Relaxed structures: VNi6Si

A uniaxial stress strained VNi6Si along [100]. Positive strain is tensile. Indices refer to the conventional cell of the ordered crystal (P4/mmm). The atoms and the rest of the lattice relaxed, so that the only stress is the imposed one.

VNi6Si (P4/mmm), -1.6% uniaxial strain along [100], relaxed in r2SCAN (VASP):
{"group": "Pmmm", "cell": {"a": 3.444, "b": 3.521, "c": 7.002}, "sites": [["Ni", "1f", 0.5, 0.5, 0], ["Ni", "1h", 0.5, 0.5, 0.5], ["Ni", "2r", 0, 0.5, 0.2508], ["Ni", "2s", 0.5, 0, 0.2518], ["Si", "1c", 0, 0, 0.5], ["V", "1a", 0, 0, 0]]}

VNi6Si (P4/mmm), -1.6% uniaxial strain along [100], relaxed in PBEsol (VASP):
{"group": "Pmmm", "cell": {"a": 3.434, "b": 3.509, "c": 6.992}, "sites": [["Ni", "1f", 0.5, 0.5, 0], ["Ni", "1h", 0.5, 0.5, 0.5], ["Ni", "2r", 0, 0.5, 0.2499], ["Ni", "2s", 0.5, 0, 0.2509], ["Si", "1c", 0, 0, 0.5], ["V", "1a", 0, 0, 0]]}

VNi6Si (P4/mmm), -0.8% uniaxial strain along [100], relaxed in r2SCAN (VASP):
{"group": "Pmmm", "cell": {"a": 3.472, "b": 3.511, "c": 6.978}, "sites": [["Ni", "1f", 0.5, 0.5, 0], ["Ni", "1h", 0.5, 0.5, 0.5], ["Ni", "2r", 0, 0.5, 0.2511], ["Ni", "2s", 0.5, 0, 0.2516], ["Si", "1c", 0, 0, 0.5], ["V", "1a", 0, 0, 0]]}

VNi6Si (P4/mmm), -0.8% uniaxial strain along [100], relaxed in PBEsol (VASP):
{"group": "Pmmm", "cell": {"a": 3.462, "b": 3.499, "c": 6.97}, "sites": [["Ni", "1f", 0.5, 0.5, 0], ["Ni", "1h", 0.5, 0.5, 0.5], ["Ni", "2r", 0, 0.5, 0.2502], ["Ni", "2s", 0.5, 0, 0.2507], ["Si", "1c", 0, 0, 0.5], ["V", "1a", 0, 0, 0]]}

VNi6Si (P4/mmm), +0.8% uniaxial strain along [100], relaxed in r2SCAN (VASP):
{"group": "Pmmm", "cell": {"a": 3.492, "b": 3.528, "c": 6.935}, "sites": [["Ni", "1f", 0.5, 0.5, 0], ["Ni", "1h", 0.5, 0.5, 0.5], ["Ni", "2r", 0, 0.5, 0.2511], ["Ni", "2s", 0.5, 0, 0.2516], ["Si", "1c", 0, 0, 0.5], ["V", "1a", 0, 0, 0]]}

VNi6Si (P4/mmm), +0.8% uniaxial strain along [100], relaxed in PBEsol (VASP):
{"group": "Pmmm", "cell": {"a": 3.481, "b": 3.518, "c": 6.928}, "sites": [["Ni", "1f", 0.5, 0.5, 0], ["Ni", "1h", 0.5, 0.5, 0.5], ["Ni", "2r", 0, 0.5, 0.2503], ["Ni", "2s", 0.5, 0, 0.2508], ["Si", "1c", 0, 0, 0.5], ["V", "1a", 0, 0, 0]]}

VNi6Si (P4/mmm), +1.6% uniaxial strain along [100], relaxed in r2SCAN (VASP):
{"group": "Pmmm", "cell": {"a": 3.483, "b": 3.556, "c": 6.915}, "sites": [["Ni", "1f", 0.5, 0.5, 0], ["Ni", "1h", 0.5, 0.5, 0.5], ["Ni", "2r", 0, 0.5, 0.2509], ["Ni", "2s", 0.5, 0, 0.2519], ["Si", "1c", 0, 0, 0.5], ["V", "1a", 0, 0, 0]]}

VNi6Si (P4/mmm), +1.6% uniaxial strain along [100], relaxed in PBEsol (VASP):
{"group": "Pmmm", "cell": {"a": 3.472, "b": 3.545, "c": 6.908}, "sites": [["Ni", "1f", 0.5, 0.5, 0], ["Ni", "1h", 0.5, 0.5, 0.5], ["Ni", "2r", 0, 0.5, 0.2501], ["Ni", "2s", 0.5, 0, 0.251], ["Si", "1c", 0, 0, 0.5], ["V", "1a", 0, 0, 0]]}

VNi6Si (P4/mmm), +1.6% uniaxial strain along [100], other dimensions held, relaxed in r2SCAN (VASP):
{"group": "Pmmm", "cell": {"a": 3.5, "b": 3.556, "c": 6.957}, "sites": [["Ni", "1f", 0.5, 0.5, 0], ["Ni", "1h", 0.5, 0.5, 0.5], ["Ni", "2r", 0, 0.5, 0.2509], ["Ni", "2s", 0.5, 0, 0.2517], ["Si", "1c", 0, 0, 0.5], ["V", "1a", 0, 0, 0]]}

VNi6Si (P4/mmm), +1.6% uniaxial strain along [100], other dimensions held, relaxed in PBEsol (VASP):
{"group": "Pmmm", "cell": {"a": 3.49, "b": 3.545, "c": 6.948}, "sites": [["Ni", "1f", 0.5, 0.5, 0], ["Ni", "1h", 0.5, 0.5, 0.5], ["Ni", "2r", 0, 0.5, 0.25], ["Ni", "2s", 0.5, 0, 0.2508], ["Si", "1c", 0, 0, 0.5], ["V", "1a", 0, 0, 0]]}
